Relaxed structures from a DFT study of these cases:
- interstitial Cl in Al2Y (Fd-3m)
- Cl on Y's site in Al2Y (Fd-3m)
- off-center Cl on Al's site in Al2Y (Fd-3m)

They can include metastable forms and reference structures, such as a clean host or a free molecule. Learned potentials proposed many of the starting structures, and made any amorphous part.

A periodic cell (Al128ClY64), relaxed in r2SCAN:
193
Lattice="0 -15.7097 0 -15.7097 0 0 0 0 -15.7097" pbc="T T T"
Al -13.062 -13.062 -15.073
Al -10.503 -10.503 -15.073
Al -14.847 -14.847 -14.695
Al -6.888 -14.717 -14.724
Al -4.916 -12.761 -14.726
Al -2.939 -10.804 -14.726
Al -0.966 -8.847 -14.724
Al -8.717 -8.717 -14.695
Al -14.717 -6.888 -14.724
Al -6.823 -6.823 -14.747
Al -12.761 -4.916 -14.726
Al -4.897 -4.897 -14.728
Al -2.958 -2.958 -14.728
Al -10.804 -2.939 -14.726
Al -8.847 -0.966 -14.724
Al -1.032 -1.032 -14.747
Y -1.998 -13.763 -13.743
Y -9.865 -13.699 -13.714
Cl -11.782 -11.782 -13.733
Y -13.699 -9.865 -13.714
Y -5.857 -9.801 -13.743
Y -9.801 -5.857 -13.743
Y -1.953 -5.902 -13.745
Y -13.763 -1.998 -13.743
Y -5.902 -1.953 -13.745
Al -12.842 -14.789 -12.76
Al -4.925 -14.726 -12.761
Al -14.789 -12.842 -12.76
Al -6.881 -12.757 -12.758
Al -0.973 -10.808 -12.758
Al -8.776 -10.723 -12.76
Al -10.723 -8.776 -12.76
Al -2.93 -8.838 -12.761
Al -12.757 -6.881 -12.758
Al -4.888 -6.861 -12.763
Al -14.726 -4.925 -12.761
Al -6.861 -4.888 -12.763
Al -0.994 -2.967 -12.763
Al -8.838 -2.93 -12.761
Al -10.808 -0.973 -12.758
Al -2.967 -0.994 -12.763
Y -7.865 -15.699 -11.781
Y -3.927 -11.782 -11.778
Y -15.699 -7.865 -11.781
Y -7.808 -7.808 -11.77
Y -11.782 -3.927 -11.778
Y -3.927 -3.927 -11.782
Y -0.046 -0.046 -11.77
Y -11.782 -11.782 -11.258
Al -10.799 -14.738 -10.779
Al -2.961 -14.732 -10.797
Al -8.826 -12.766 -10.779
Al -0.994 -12.778 -10.795
Al -14.738 -10.799 -10.779
Al -6.861 -10.786 -10.795
Al -12.766 -8.826 -10.779
Al -4.894 -8.832 -10.797
Al -10.786 -6.861 -10.795
Al -2.935 -6.874 -10.797
Al -8.832 -4.894 -10.797
Al -0.981 -4.92 -10.797
Al -14.732 -2.961 -10.797
Al -6.874 -2.935 -10.797
Al -12.778 -0.994 -10.795
Al -4.92 -0.981 -10.797
Y -13.789 -13.789 -9.798
Y -5.893 -13.745 -9.814
Y -9.776 -9.776 -9.798
Y -1.962 -9.82 -9.814
Y -13.745 -5.893 -9.814
Y -5.88 -5.88 -9.813
Y -9.82 -1.962 -9.814
Y -1.975 -1.975 -9.813
Al -8.825 -14.74 -8.82
Al -0.997 -14.739 -8.832
Al -2.953 -12.769 -8.831
Al -4.902 -10.795 -8.831
Al -14.74 -8.825 -8.82
Al -6.857 -8.826 -8.832
Al -8.826 -6.857 -8.832
Al -0.983 -6.872 -8.831
Al -10.795 -4.902 -8.831
Al -2.944 -4.911 -8.836
Al -12.769 -2.953 -8.831
Al -4.911 -2.944 -8.836
Al -14.739 -0.997 -8.832
Al -6.872 -0.983 -8.831
Al -10.754 -12.81 -8.688
Al -12.81 -10.754 -8.688
Y -3.923 -7.851 -7.854
Y -7.851 -3.923 -7.854
Y -0.003 -3.932 -7.854
Y -3.932 -0.003 -7.854
Y -7.846 -11.776 -7.846
Y -0.009 -11.788 -7.846
Y -11.776 -7.846 -7.846
Y -11.788 -0.009 -7.846
Al -14.74 -14.74 -6.873
Al -6.869 -14.731 -6.868
Al -4.909 -12.764 -6.872
Al -2.946 -10.801 -6.872
Al -8.825 -8.825 -6.873
Al -0.985 -8.833 -6.868
Al -14.731 -6.869 -6.868
Al -6.864 -6.864 -6.873
Al -12.764 -4.909 -6.872
Al -4.907 -4.907 -6.873
Al -10.801 -2.946 -6.872
Al -2.948 -2.948 -6.873
Al -8.833 -0.985 -6.868
Al -0.991 -0.991 -6.873
Al -12.778 -12.778 -6.844
Al -10.787 -10.787 -6.844
Y -9.807 -13.758 -5.877
Y -1.971 -13.751 -5.893
Y -13.758 -9.807 -5.877
Y -5.884 -9.813 -5.893
Y -9.813 -5.884 -5.893
Y -1.964 -5.89 -5.889
Y -13.751 -1.971 -5.893
Y -5.89 -1.964 -5.889
Al -12.768 -14.746 -4.921
Al -4.912 -14.73 -4.91
Al -14.746 -12.768 -4.921
Al -6.864 -12.764 -4.91
Al -8.819 -10.797 -4.921
Al -0.991 -10.801 -4.91
Al -10.797 -8.819 -4.921
Al -2.943 -8.835 -4.91
Al -12.764 -6.864 -4.91
Al -4.902 -6.869 -4.911
Al -14.73 -4.912 -4.91
Al -6.869 -4.902 -4.911
Al -0.986 -2.953 -4.911
Al -8.835 -2.943 -4.91
Al -10.801 -0.991 -4.91
Al -2.953 -0.986 -4.911
Y -11.782 -11.782 -3.954
Y -3.927 -11.782 -3.928
Y -0.004 -7.851 -3.93
Y -7.836 -7.836 -3.939
Y -11.782 -3.927 -3.928
Y -3.927 -3.927 -3.933
Y -7.851 -0.004 -3.93
Y -0.019 -0.019 -3.939
Al -10.803 -14.733 -2.955
Al -8.832 -12.762 -2.955
Al -0.999 -12.768 -2.953
Al -14.733 -10.803 -2.955
Al -6.856 -10.797 -2.953
Al -12.762 -8.832 -2.955
Al -10.797 -6.856 -2.953
Al -12.768 -0.999 -2.953
Al -2.956 -14.734 -2.949
Al -4.899 -8.831 -2.949
Al -2.939 -6.874 -2.948
Al -8.831 -4.899 -2.949
Al -0.981 -4.916 -2.948
Al -14.734 -2.956 -2.949
Al -6.874 -2.939 -2.948
Al -4.916 -0.981 -2.948
Y -13.782 -13.782 -2.068
Y -9.782 -9.782 -2.068
Y -5.893 -13.746 -1.963
Y -1.961 -9.819 -1.963
Y -13.746 -5.893 -1.963
Y -5.875 -5.875 -1.97
Y -9.819 -1.961 -1.963
Y -1.979 -1.979 -1.97
Al -10.802 -12.763 -1.051
Al -12.763 -10.802 -1.051
Al -8.843 -14.721 -0.986
Al -1.013 -14.749 -0.998
Al -2.953 -12.769 -0.984
Al -4.902 -10.796 -0.984
Al -14.721 -8.843 -0.986
Al -6.842 -8.815 -0.998
Al -0.974 -6.881 -0.984
Al -8.815 -6.842 -0.998
Al -10.796 -4.902 -0.984
Al -2.943 -4.911 -0.982
Al -12.769 -2.953 -0.984
Al -4.911 -2.943 -0.982
Al -14.749 -1.013 -0.998
Al -6.881 -0.974 -0.984
Y -7.83 -11.779 -0.009
Y -0.025 -11.786 -0.009
Y -3.912 -7.851 -0.004
Y -11.779 -7.83 -0.009
Y -7.851 -3.912 -0.004
Y -0.004 -3.943 -0.004
Y -11.786 -0.025 -0.009
Y -3.943 -0.004 -0.004

A periodic cell (Al128ClY63), relaxed in r2SCAN:
192
Lattice="0 -15.7097 0 -15.7097 0 0 0 0 -15.7097" pbc="T T T"
Y -11.783 -15.701 -15.701
Y -15.701 -11.783 -15.701
Y -3.936 -7.855 -15.701
Y -7.855 -3.936 -15.701
Al -14.719 -14.719 -14.719
Al -6.858 -14.745 -14.745
Al -12.752 -12.752 -14.705
Al -4.892 -12.78 -14.745
Al -10.801 -10.801 -14.711
Al -2.943 -10.799 -14.732
Al -8.836 -8.836 -14.711
Al -0.985 -8.838 -14.732
Al -14.745 -6.858 -14.745
Al -6.885 -6.885 -14.705
Al -12.78 -4.892 -14.745
Al -4.918 -4.918 -14.719
Al -10.799 -2.943 -14.732
Al -2.946 -2.946 -14.727
Al -8.838 -0.985 -14.732
Al -0.982 -0.982 -14.727
Y -1.96 -13.753 -13.753
Y -1.968 -5.884 -13.753
Y -13.753 -1.96 -13.753
Y -5.884 -1.968 -13.753
Y -9.827 -13.728 -13.728
Y -13.728 -9.827 -13.728
Y -5.909 -9.81 -13.728
Y -9.81 -5.909 -13.728
Al -8.752 -10.886 -12.881
Al -10.886 -8.752 -12.881
Al -12.752 -14.705 -12.752
Al -4.892 -14.745 -12.78
Al -14.705 -12.752 -12.752
Al -6.824 -12.813 -12.813
Al -0.97 -10.802 -12.767
Al -2.957 -8.835 -12.767
Al -4.932 -6.885 -12.752
Al -12.813 -6.824 -12.813
Al -14.745 -4.892 -12.78
Al -6.885 -4.932 -12.752
Al -8.835 -2.957 -12.767
Al -0.987 -2.941 -12.762
Al -10.802 -0.97 -12.767
Al -2.941 -0.987 -12.762
Y -15.701 -15.701 -11.783
Y -3.895 -11.8 -11.8
Y -0.033 -7.837 -11.8
Y -11.8 -3.895 -11.8
Y -3.936 -3.936 -11.783
Y -7.837 -0.033 -11.8
Y -11.539 -11.539 -11.539
Y -8.098 -8.098 -11.539
Al -8.752 -12.881 -10.886
Al -6.757 -10.886 -10.886
Al -12.881 -8.752 -10.886
Al -10.886 -6.757 -10.886
Al -10.801 -14.711 -10.801
Al -2.943 -14.732 -10.799
Al -0.97 -12.767 -10.802
Al -14.711 -10.801 -10.801
Al -4.926 -8.836 -10.801
Al -2.957 -6.871 -10.802
Al -8.836 -4.926 -10.801
Al -0.985 -4.905 -10.799
Al -6.871 -2.957 -10.802
Al -14.732 -2.943 -10.799
Al -12.767 -0.97 -10.802
Al -4.905 -0.985 -10.799
Y -13.728 -13.728 -9.827
Y -5.909 -13.728 -9.81
Cl -9.819 -9.819 -9.819
Y -1.964 -9.819 -9.819
Y -13.728 -5.909 -9.81
Y -5.909 -5.909 -9.827
Y -9.819 -1.964 -9.819
Y -1.964 -1.964 -9.819
Al -8.836 -14.711 -8.836
Al -0.985 -14.732 -8.838
Al -10.886 -12.881 -8.752
Al -2.957 -12.767 -8.835
Al -12.881 -10.886 -8.752
Al -4.926 -10.801 -8.836
Al -14.711 -8.836 -8.836
Al -6.757 -8.752 -8.752
Al -0.97 -6.871 -8.835
Al -8.752 -6.757 -8.752
Al -10.801 -4.926 -8.836
Al -2.943 -4.905 -8.838
Al -12.767 -2.957 -8.835
Al -4.905 -2.943 -8.838
Al -14.732 -0.985 -8.838
Al -6.871 -0.97 -8.835
Y -8.098 -11.539 -8.098
Y -11.539 -8.098 -8.098
Y -3.936 -15.701 -7.855
Y -15.701 -3.936 -7.855
Y -0.033 -11.8 -7.837
Y -3.895 -7.837 -7.837
Y -7.837 -3.895 -7.837
Y -11.8 -0.033 -7.837
Al -14.745 -14.745 -6.858
Al -6.885 -14.705 -6.885
Al -4.932 -12.752 -6.885
Al -2.957 -10.802 -6.871
Al -0.97 -8.835 -6.871
Al -14.705 -6.885 -6.885
Al -12.752 -4.932 -6.885
Al -4.892 -4.892 -6.858
Al -10.802 -2.957 -6.871
Al -2.941 -2.941 -6.876
Al -8.835 -0.97 -6.871
Al -0.987 -0.987 -6.876
Al -12.813 -12.813 -6.824
Al -10.886 -10.886 -6.757
Al -8.752 -8.752 -6.757
Al -6.824 -6.824 -6.824
Y -1.968 -13.753 -5.884
Y -9.81 -13.728 -5.909
Y -13.728 -9.81 -5.909
Y -5.909 -9.827 -5.909
Y -9.827 -5.909 -5.909
Y -1.96 -5.884 -5.884
Y -13.753 -1.968 -5.884
Y -5.884 -1.96 -5.884
Al -12.78 -14.745 -4.892
Al -4.918 -14.719 -4.918
Al -14.745 -12.78 -4.892
Al -6.885 -12.752 -4.932
Al -8.836 -10.801 -4.926
Al -0.985 -10.799 -4.905
Al -10.801 -8.836 -4.926
Al -2.943 -8.838 -4.905
Al -12.752 -6.885 -4.932
Al -4.892 -6.858 -4.892
Al -14.719 -4.918 -4.918
Al -6.858 -4.892 -4.892
Al -8.838 -2.943 -4.905
Al -0.982 -2.946 -4.91
Al -10.799 -0.985 -4.905
Al -2.946 -0.982 -4.91
Y -7.855 -15.701 -3.936
Y -11.8 -11.8 -3.895
Y -3.936 -11.783 -3.936
Y -15.701 -7.855 -3.936
Y -7.837 -7.837 -3.895
Y -11.783 -3.936 -3.936
Y -3.917 -3.917 -3.917
Y -0.01 -0.01 -3.917
Al -8.835 -12.767 -2.957
Al -6.871 -10.802 -2.957
Al -12.767 -8.835 -2.957
Al -10.802 -6.871 -2.957
Al -10.799 -14.732 -2.943
Al -2.946 -14.727 -2.946
Al -0.987 -12.762 -2.941
Al -14.732 -10.799 -2.943
Al -4.905 -8.838 -2.943
Al -2.941 -6.876 -2.941
Al -8.838 -4.905 -2.943
Al -0.982 -4.91 -2.946
Al -14.727 -2.946 -2.946
Al -6.876 -2.941 -2.941
Al -12.762 -0.987 -2.941
Al -4.91 -0.982 -2.946
Y -13.753 -13.753 -1.96
Y -5.884 -13.753 -1.968
Y -9.819 -9.819 -1.964
Y -1.964 -9.819 -1.964
Y -13.753 -5.884 -1.968
Y -5.884 -5.884 -1.96
Y -9.819 -1.964 -1.964
Y -1.964 -1.964 -1.964
Al -8.838 -14.732 -0.985
Al -0.982 -14.727 -0.982
Al -10.802 -12.767 -0.97
Al -2.941 -12.762 -0.987
Al -12.767 -10.802 -0.97
Al -4.905 -10.799 -0.985
Al -14.732 -8.838 -0.985
Al -6.871 -8.835 -0.97
Al -8.835 -6.871 -0.97
Al -0.987 -6.876 -0.987
Al -10.799 -4.905 -0.985
Al -2.946 -4.91 -0.982
Al -12.762 -2.941 -0.987
Al -4.91 -2.946 -0.982
Al -14.727 -0.982 -0.982
Al -6.876 -0.987 -0.987
Y -7.837 -11.8 -0.033
Y -11.8 -7.837 -0.033
Y -0.01 -3.917 -0.01
Y -3.917 -0.01 -0.01

A periodic cell (Al127ClY64), relaxed in r2SCAN:
192
Lattice="0 -15.7097 0 -15.7097 0 0 0 0 -15.7097" pbc="T T T"
Y -7.86 -11.782 -15.707
Y -3.931 0 -15.705
Al -12.873 -12.653 -14.844
Al -14.733 -14.713 -14.733
Al -6.878 -14.729 -14.724
Al -4.915 -12.765 -14.725
Al -10.804 -10.8 -14.725
Al -2.966 -10.791 -14.732
Al -8.836 -8.833 -14.731
Al -0.996 -8.821 -14.735
Al -14.735 -6.869 -14.735
Al -6.876 -6.871 -14.73
Al -12.769 -4.913 -14.738
Al -4.913 -4.908 -14.731
Al -10.793 -2.959 -14.744
Al -2.95 -2.946 -14.731
Al -8.845 -0.984 -14.733
Al -0.989 -0.992 -14.738
Y -13.755 -9.814 -13.755
Y -13.761 -2.015 -13.761
Y -1.966 -13.751 -13.744
Y -9.824 -13.744 -13.714
Y -5.896 -9.816 -13.747
Y -9.822 -5.895 -13.75
Y -1.97 -5.89 -13.75
Y -5.889 -1.961 -13.744
Al -14.844 -12.653 -12.873
Al -4.913 -14.728 -12.759
Al -6.879 -12.762 -12.763
Al -8.837 -10.796 -12.765
Al -1.014 -10.77 -12.771
Al -10.79 -8.795 -12.773
Al -2.959 -8.829 -12.771
Al -12.771 -6.862 -12.771
Al -4.914 -6.87 -12.764
Al -14.738 -4.913 -12.769
Al -6.868 -4.914 -12.763
Al -8.831 -2.954 -12.763
Al -0.985 -2.948 -12.767
Al -2.948 -0.986 -12.763
Al -10.755 -1.062 -12.726
Cl -12.324 -14.086 -12.324
Y -3.933 -11.786 -11.783
Y -7.851 -7.849 -11.782
Y -0.004 -7.848 -11.788
Y -11.791 -3.93 -11.791
Y -3.93 -3.929 -11.782
Y -7.861 0 -11.779
Y -0.042 -0.02 -11.791
Y -11.747 -11.589 -11.747
Al -2.943 -14.729 -10.797
Al -8.841 -12.77 -10.789
Al -0.967 -12.762 -10.796
Al -14.725 -10.8 -10.804
Al -6.873 -10.798 -10.798
Al -12.773 -8.795 -10.79
Al -4.909 -8.838 -10.801
Al -10.799 -6.86 -10.799
Al -2.947 -6.876 -10.801
Al -8.831 -4.917 -10.803
Al -0.987 -4.913 -10.8
Al -14.744 -2.959 -10.793
Al -6.864 -2.949 -10.8
Al -12.726 -1.062 -10.755
Al -4.907 -0.983 -10.797
Al -10.654 -14.865 -10.654
Y -13.714 -13.744 -9.824
Y -5.882 -13.748 -9.815
Y -9.794 -9.789 -9.794
Y -1.965 -9.817 -9.817
Y -13.75 -5.895 -9.822
Y -5.888 -5.892 -9.818
Y -9.787 -2.01 -9.787
Y -1.964 -1.968 -9.816
Al -8.777 -14.727 -8.777
Al -0.967 -14.727 -8.847
Al -10.789 -12.77 -8.841
Al -2.94 -12.765 -8.836
Al -12.765 -10.796 -8.837
Al -4.907 -10.802 -8.835
Al -14.731 -8.833 -8.836
Al -6.866 -8.835 -8.832
Al -8.832 -6.871 -8.832
Al -0.985 -6.875 -8.838
Al -10.803 -4.917 -8.831
Al -2.945 -4.913 -8.836
Al -12.763 -2.954 -8.831
Al -4.904 -2.949 -8.832
Al -14.733 -0.984 -8.845
Al -6.851 -0.992 -8.821
Y -15.707 -11.782 -7.86
Y -3.927 -7.856 -7.854
Y -11.782 -7.849 -7.851
Y -0.004 -3.935 -7.852
Y -11.779 0 -7.861
Y -3.918 -0.003 -7.853
Y -7.848 -11.782 -7.848
Y -7.844 -3.934 -7.844
Al -14.724 -14.729 -6.878
Al -6.854 -14.737 -6.854
Al -12.763 -12.762 -6.879
Al -4.903 -12.767 -6.872
Al -10.798 -10.798 -6.873
Al -2.945 -10.801 -6.875
Al -8.832 -8.835 -6.866
Al -0.983 -8.836 -6.875
Al -14.73 -6.871 -6.876
Al -6.87 -6.873 -6.87
Al -12.763 -4.914 -6.868
Al -4.907 -4.911 -6.871
Al -10.8 -2.949 -6.864
Al -2.943 -2.947 -6.872
Al -8.821 -0.992 -6.851
Al -0.977 -0.983 -6.874
Y -9.815 -13.748 -5.882
Y -1.959 -13.746 -5.892
Y -13.747 -9.816 -5.896
Y -5.89 -9.818 -5.89
Y -9.818 -5.892 -5.888
Y -1.965 -5.892 -5.892
Y -13.744 -1.961 -5.889
Y -5.88 -1.968 -5.88
Al -12.759 -14.728 -4.913
Al -4.9 -14.727 -4.9
Al -14.725 -12.765 -4.915
Al -6.872 -12.767 -4.903
Al -8.835 -10.802 -4.907
Al -0.984 -10.8 -4.916
Al -10.801 -8.838 -4.909
Al -2.947 -8.837 -4.912
Al -12.764 -6.87 -4.914
Al -4.91 -6.874 -4.91
Al -14.731 -4.908 -4.913
Al -6.871 -4.911 -4.907
Al -8.832 -2.949 -4.904
Al -0.981 -2.946 -4.911
Al -10.797 -0.983 -4.907
Al -2.942 -0.983 -4.908
Y -11.783 -11.786 -3.933
Y -3.929 -11.784 -3.929
Y -7.854 -7.856 -3.927
Y -0.003 -7.851 -3.935
Y -11.782 -3.929 -3.93
Y -3.926 -3.928 -3.926
Y -15.705 0 -3.931
Y -7.853 -0.003 -3.918
Al -0.983 -12.768 -2.954
Al -14.732 -10.791 -2.966
Al -12.771 -8.829 -2.959
Al -0.985 -4.908 -2.951
Al -14.731 -2.946 -2.95
Al -10.797 -14.729 -2.943
Al -2.946 -14.729 -2.946
Al -8.836 -12.765 -2.94
Al -6.875 -10.801 -2.945
Al -4.912 -8.837 -2.947
Al -10.801 -6.876 -2.947
Al -2.949 -6.871 -2.949
Al -8.836 -4.913 -2.945
Al -6.872 -2.947 -2.943
Al -12.763 -0.986 -2.948
Al -4.908 -0.983 -2.942
Y -13.744 -13.751 -1.966
Y -5.892 -13.746 -1.959
Y -9.817 -9.817 -1.965
Y -1.977 -9.809 -1.977
Y -13.75 -5.89 -1.97
Y -5.892 -5.892 -1.965
Y -9.816 -1.968 -1.964
Y -1.967 -1.963 -1.967
Al -8.847 -14.727 -0.967
Al -0.973 -14.723 -0.973
Al -10.796 -12.762 -0.967
Al -2.954 -12.768 -0.983
Al -12.771 -10.77 -1.014
Al -4.916 -10.8 -0.984
Al -14.735 -8.821 -0.996
Al -6.875 -8.836 -0.983
Al -8.838 -6.875 -0.985
Al -0.989 -6.868 -0.989
Al -10.8 -4.913 -0.987
Al -2.951 -4.908 -0.985
Al -12.767 -2.948 -0.985
Al -4.911 -2.946 -0.981
Al -14.738 -0.992 -0.989
Al -6.874 -0.983 -0.977
Y -0.047 -11.745 -0.047
Y -3.935 -7.851 -0.003
Y -11.788 -7.848 -0.004
Y -7.852 -3.935 -0.004
Y -0.008 -3.931 -0.008
Y -11.791 -0.02 -0.042
